Relaxed structures: amorphous Fe65Zr20Co9Si6

A learned potential made each cell by melting and quenching, and DFT then relaxed it at 0 K.

A cell of the glass, with its volume free (Co8Fe64Si6Zr20), relaxed in r2SCAN:
98
Lattice="11.114 0 0 0 11.114 0 0 0 11.114" pbc="T T T"
Zr 9.003 3.741 0.116
Fe 0.646 8.503 0.135
Fe 5.566 6.608 0.164
Si 0.454 4.383 0.508
Co 2.78 4.025 0.792
Zr 8.27 0.132 0.939
Fe 6.571 2.55 0.995
Fe 5.527 0.249 1.063
Fe 4.973 4.384 1.17
Zr 10.159 6.674 1.319
Fe 10.445 1.652 1.458
Si 3.592 6.421 1.501
Fe 7.503 5.167 1.585
Fe 7.604 7.804 1.738
Zr 1.895 10.606 1.682
Fe 3.971 1.967 1.884
Fe 4.58 8.558 2.092
Fe 10.384 9.517 2.111
Fe 1.41 2.593 2.235
Fe 1.814 8.005 2.38
Fe 5.866 6.369 2.6
Si 6.626 9.862 2.631
Fe 8.353 2.363 2.827
Zr 1.488 5.352 2.908
Fe 6.427 1.068 3.102
Zr 9.925 4.22 3.11
Fe 4.317 10.741 3.142
Fe 10.976 0.732 3.532
Zr 6.17 3.808 3.567
Fe 3.22 3.477 3.708
Fe 10.54 7.216 3.657
Fe 8.619 0.145 3.846
Fe 2.275 1.01 3.908
Fe 8.58 8.854 3.868
Fe 8.12 6.332 4.066
Fe 6.031 8.14 4.09
Zr 3.881 6.338 4.328
Fe 3.385 8.947 4.429
Fe 4.603 1.613 4.57
Fe 0.843 3.006 4.612
Zr 0.701 9.489 4.643
Fe 9.645 2.202 4.956
Fe 1.228 6.885 5.196
Fe 7.175 1.814 5.435
Fe 8.141 4.019 5.41
Zr 6.047 10.469 5.417
Fe 6.185 5.912 5.578
Fe 4.597 3.819 5.677
Fe 9.717 7.589 5.7
Fe 2.23 4.665 5.789
Fe 3.162 10.875 5.831
Fe 0.567 0.898 6.026
Fe 2.727 2.238 5.96
Fe 7.409 8.056 6.075
Zr 10.689 4.936 6.382
Fe 5.044 8.063 6.436
Zr 9.332 10.257 6.514
Si 8.269 5.972 6.749
Fe 2.707 8.002 6.721
Fe 4.722 1.439 7.077
Fe 4.172 5.781 7.12
Fe 0.253 7.831 7.23
Fe 1.345 10.034 7.348
Zr 9.155 2.239 7.529
Co 1.035 2.899 7.466
Zr 6.274 3.698 7.624
Fe 6.9 0.728 7.701
Co 3.365 3.574 7.874
Fe 1.892 5.86 8.002
Co 6.813 9.449 7.983
Co 2.464 1.031 8.126
Fe 8.707 8.039 8.324
Zr 4.133 9.981 8.352
Fe 0.075 0.612 8.472
Zr 6.373 6.694 8.515
Co 8.478 4.797 8.742
Fe 10.701 9.314 9.006
Fe 3.938 7.354 9.058
Fe 1.752 8.117 9.072
Fe 10.773 3.568 9.186
Fe 8.607 10.677 9.215
Zr 10.608 6.348 9.477
Co 1.882 4.209 9.628
Fe 4.16 5.046 9.684
Fe 7.442 2.133 9.769
Fe 1.748 10.373 9.845
Fe 6.17 0.25 9.857
Si 9.771 1.454 10.132
Zr 4.54 2.385 10.091
Fe 6.553 4.476 10.346
Zr 1.405 1.857 10.673
Co 8.02 6.494 10.69
Zr 6.254 9.02 10.746
Si 9.151 8.684 10.797
Fe 1.901 6.351 10.934
Fe 3.731 11.012 10.865
Fe 10.733 10.671 11.046
Fe 3.257 8.557 11.111

A cell of the glass, with its volume free (Co10Fe66Si6Zr20), relaxed in r2SCAN:
102
Lattice="11.2315 0 0 0 11.2315 0 0 0 11.2315" pbc="T T T"
Zr 9.771 4.969 0.058
Fe 0.45 10.264 0.142
Zr 9.931 8.061 0.257
Co 9.744 2.568 0.513
Fe 7.262 8.719 0.635
Fe 6.766 4.638 0.699
Fe 5.666 6.914 0.711
Fe 4.221 4.822 0.875
Fe 4.567 0.444 0.986
Fe 1.822 5.213 0.988
Fe 1.58 8.148 1.097
Zr 9.201 11.065 1.071
Zr 7.236 2.047 1.203
Fe 0.324 1.289 1.422
Fe 2.564 2.614 1.408
Fe 4.204 8.904 1.53
Co 8.106 6.616 1.786
Fe 0.197 3.691 2.043
Fe 6.536 10.538 1.98
Zr 2.178 10.841 2.135
Co 5.026 3.004 2.184
Fe 3.332 6.734 2.262
Fe 11.197 9.392 2.344
Fe 8.892 4.405 2.517
Zr 11.112 6.44 2.736
Si 6.204 8.225 2.767
Fe 9.791 2.2 3.077
Zr 5.933 5.428 3.133
Zr 8.825 8.923 3.285
Fe 3.58 1.566 3.394
Fe 5.887 1.061 3.493
Zr 2.904 4.307 3.507
Co 2.467 8.531 3.527
Fe 4.391 10.321 3.48
Co 8.239 0.511 3.641
Si 1.167 1.987 3.565
Fe 7.235 3.072 3.611
Fe 10.793 0.079 3.821
Si 8.668 6.197 4.177
Fe 4.49 7.713 4.347
Fe 0.375 4.266 4.365
Co 1.769 6.412 4.455
Fe 2.09 11.143 4.789
Fe 9.209 4.038 4.923
Zr 0.339 8.823 4.944
Fe 4.935 3.122 5.041
Zr 6.546 9.925 4.995
Fe 6.793 7.232 5.092
Fe 4.524 0.577 5.488
Fe 7.068 4.64 5.53
Fe 2.51 2.1 5.626
Fe 9.275 10.767 5.662
Fe 4.896 5.674 5.774
Fe 9.109 7.962 5.83
Fe 3.656 9.479 5.789
Zr 7.236 1.699 5.931
Zr 10.764 2.288 5.903
Fe 2.877 7.25 6.245
Zr 10.745 5.905 6.421
Si 0.516 11.085 6.595
Zr 2.579 4.518 6.693
Fe 5.308 7.995 6.804
Fe 2.878 11.199 7.233
Co 7.63 8.876 7.255
Fe 8.5 3.546 7.446
Fe 1.319 8.9 7.352
Fe 4.339 1.976 7.474
Fe 10.166 9.465 7.508
Fe 5.668 3.984 7.649
Zr 7.272 6.212 7.706
Zr 5.583 10.533 7.908
Fe 8.151 11.187 7.971
Co 10.261 0.845 8.069
Fe 4.229 6.185 8.113
Fe 1.766 6.708 8.319
Zr 1.623 2.109 8.406
Fe 3.429 8.887 8.475
Si 6.599 1.864 8.582
Fe 9.993 7.463 8.727
Fe 0.517 4.748 8.781
Co 9.427 5.257 8.837
Fe 1.205 10.729 9.005
Fe 10.198 3.016 9.119
Fe 5.754 7.775 9.296
Fe 3.832 0.264 9.487
Fe 7.784 9.05 9.55
Fe 2.856 4.568 9.588
Fe 7.528 3.882 9.712
Fe 9.798 10.282 9.734
Fe 0.896 8.501 9.765
Fe 8.57 1.525 9.906
Si 5.515 5.35 9.935
Fe 11.013 1.1 10.334
Zr 4.711 2.711 10.433
Fe 6.773 0.043 10.499
Co 0.676 6.298 10.525
Fe 7.662 6.575 10.486
Zr 3.347 7.111 10.619
Fe 5.158 9.591 10.655
Fe 2.158 1.014 10.927
Fe 0.949 3.32 10.866
Fe 2.789 9.837 10.873

A cell of the glass, with its volume free (Co8Fe64Si6Zr20), relaxed in r2SCAN:
98
Lattice="11.1163 0 0 0 11.1163 0 0 0 11.1163" pbc="T T T"
Fe 4.133 5.107 0.003
Co 10.566 6.74 0
Si 1.707 2.376 0.102
Fe 4.832 7.647 0.085
Zr 10.481 0.877 0.15
Fe 10.397 9.091 0.227
Zr 5.398 10.624 0.379
Fe 6.995 1.778 0.748
Fe 6.346 5.932 0.722
Fe 1.489 9.911 0.68
Fe 1.547 5.186 0.797
Zr 8.653 3.769 1.077
Si 8.483 6.498 1.072
Fe 3.048 0.561 1.358
Fe 8.353 10.42 1.364
Fe 5.59 3.908 1.629
Co 3.595 8.944 1.562
Fe 0.209 3.335 1.781
Fe 2.926 3.346 1.948
Fe 10.422 5.575 2.012
Fe 0.746 7.642 2.129
Fe 4.988 1.724 2.232
Fe 0.963 1.181 2.374
Zr 3.756 6.431 2.371
Fe 9.368 8.152 2.431
Fe 10.698 10.254 2.361
Zr 6.492 8.453 2.477
Fe 9.277 1.273 2.601
Co 6.882 0.308 2.89
Fe 4.666 10.571 3.116
Fe 7.115 2.732 3.193
Fe 1.325 5.181 3.238
Zr 2.015 9.816 3.346
Zr 7.354 5.549 3.452
Fe 3.097 1.313 3.719
Fe 8.742 10.164 3.802
Zr 9.831 3.56 4.118
Si 1.554 3.007 4.19
Zr 4.466 3.81 4.205
Fe 10.22 6.43 4.176
Fe 4.081 8.517 4.236
Fe 10.736 8.867 4.515
Fe 1.546 7.207 4.557
Fe 5.482 1.392 4.772
Fe 8.323 7.945 4.801
Fe 8.254 1.229 4.854
Co 5.962 7.292 4.894
Zr 0.22 0.497 4.975
Si 3.643 6.318 5.138
Zr 6.404 10.017 5.331
Fe 3.553 10.711 5.377
Fe 7.08 3.417 5.517
Fe 0.628 5.072 5.537
Co 8.395 5.739 5.92
Fe 1.711 9.086 5.972
Fe 2.851 1.767 6.096
Fe 0.23 2.837 6.223
Fe 8.936 10.142 6.258
Fe 9.126 3.701 6.823
Zr 5.606 5.688 6.85
Zr 10.595 7.212 6.753
Fe 9.644 1.264 6.906
Co 5.141 2.849 6.871
Co 4.941 0.53 6.99
Fe 7.213 1.324 7.013
Zr 2.702 4.194 6.975
Fe 2.141 6.642 6.966
Zr 4.146 8.61 7.098
Fe 11.084 10.016 7.233
Zr 7.648 8.019 7.458
Fe 2.414 10.741 7.718
Fe 7.001 3.891 8.025
Fe 0.017 4.437 7.983
Co 6.815 10.427 8.317
Zr 0.774 1.734 8.446
Fe 1.583 8.332 8.43
Fe 3.539 1.935 8.538
Fe 9.415 10.652 8.747
Fe 4.647 4.076 8.954
Fe 4.59 10.838 9.028
Fe 3.525 6.516 9.139
Fe 10.265 8.252 9.103
Fe 6.023 1.729 9.245
Zr 8.801 2.469 9.218
Fe 5.529 8.474 9.162
Zr 8.852 5.632 9.291
Fe 0.854 6.169 9.309
Fe 6.03 6.157 9.475
Si 0.601 10.214 9.532
Fe 2.286 4.171 9.727
Fe 3.24 9.188 10.02
Fe 2.518 0.404 10.148
Si 7.795 0.178 10.303
Fe 6.501 3.865 10.457
Fe 10.985 3.912 10.458
Zr 7.786 8.495 10.551
Fe 4.299 2.368 10.944
Fe 2.157 7.386 11.104

A cell of the glass, with its volume free (Co10Fe66Si6Zr20), relaxed in r2SCAN:
102
Lattice="11.2245 0 0 0 11.2245 0 0 0 11.2245" pbc="T T T"
Fe 1.847 9.809 0.034
Fe 8.153 8.554 0.135
Fe 10.51 9.201 0.321
Fe 10.885 2.979 0.367
Fe 5.72 8.229 0.404
Fe 4.914 5.984 0.488
Si 4.18 10.113 0.454
Zr 2.66 1.371 0.653
Co 3.957 3.811 0.709
Fe 0.939 7.613 0.684
Fe 5.486 1.925 0.84
Fe 2.497 5.75 0.8
Fe 7.344 6.215 0.814
Fe 0.014 5.333 0.876
Fe 6.603 10.751 1.001
Zr 8.227 2.017 1.095
Zr 10.99 0.522 1.58
Si 9.03 4.688 1.63
Co 3.446 7.837 1.584
Co 9.439 7.13 1.744
Fe 6.258 4.208 1.969
Fe 8.967 10.085 2.056
Fe 7.291 8.448 2.356
Co 4.557 0.434 2.485
Zr 1.657 3.71 2.593
Si 10.924 8.536 2.683
Fe 5.024 9.452 2.681
Zr 2.138 9.994 2.67
Fe 10.373 3.047 2.764
Fe 1.52 6.772 2.849
Si 4.299 2.789 2.884
Fe 3.719 5.218 2.867
Fe 6.523 1.903 3.134
Zr 5.536 6.842 3.203
Fe 7.877 5.95 3.382
Fe 7.101 10.801 3.412
Fe 8.167 3.625 3.593
Fe 9.059 1.168 3.651
Fe 2.698 1.232 3.869
Zr 10.528 5.582 3.949
Fe 0.352 1.411 3.975
Fe 3.291 8.029 4.037
Fe 10.369 10.377 4.091
Zr 8.735 8.217 4.676
Fe 0.764 8.323 4.801
Fe 5.959 9.161 4.897
Zr 5.857 4.199 4.974
Co 3.612 10.085 4.986
Fe 3.302 3.312 5.125
Zr 5.082 0.901 5.221
Fe 9.711 3.006 5.234
Fe 1.153 10.751 5.237
Fe 0.881 3.333 5.265
Zr 2.292 5.846 5.287
Fe 7.462 1.99 5.436
Fe 8.195 10.903 5.573
Fe 8.454 5.286 5.78
Fe 6.549 6.771 5.905
Fe 10.345 0.85 5.996
Fe 4.356 7.568 6.172
Fe 10.31 9.544 6.474
Fe 10.59 4.57 6.707
Zr 2.179 1.415 6.762
Zr 2.227 9.249 7.049
Fe 7.366 9.289 6.975
Si 5.053 9.737 7.058
Fe 4.382 5.109 7.153
Zr 11.143 6.963 7.352
Fe 8.32 7.268 7.431
Fe 5.142 2.754 7.499
Fe 6.58 0.622 7.573
Co 10.908 2.407 7.58
Zr 8.307 2.946 7.749
Fe 6.734 5.138 7.681
Co 4.248 0.405 7.947
Zr 1.849 4.217 7.875
Fe 8.932 0.245 8.002
Fe 0.239 11.13 7.964
Fe 2.715 6.873 8.146
Fe 9.038 5.382 8.522
Zr 5.408 7.242 8.701
Zr 9.488 9.085 9.038
Fe 3.855 9.468 9.238
Fe 2.357 0.03 9.35
Fe 3.458 2.542 9.36
Co 10.839 4.193 9.445
Si 0.977 2.004 9.512
Fe 0.98 8.607 9.463
Zr 6.538 9.996 9.554
Fe 3.598 5.189 9.739
Fe 9.757 1.747 9.85
Co 7.642 6.8 9.798
Fe 7.291 1.408 9.871
Fe 1.183 6.092 9.89
Fe 4.927 0.847 10.046
Zr 6.017 3.918 10.09
Fe 0.045 11.128 10.282
Fe 10.098 6.8 10.415
Fe 8.665 4.195 10.536
Fe 3.16 7.603 10.497
Fe 1.791 3.866 10.788
Co 8.829 10.932 10.886
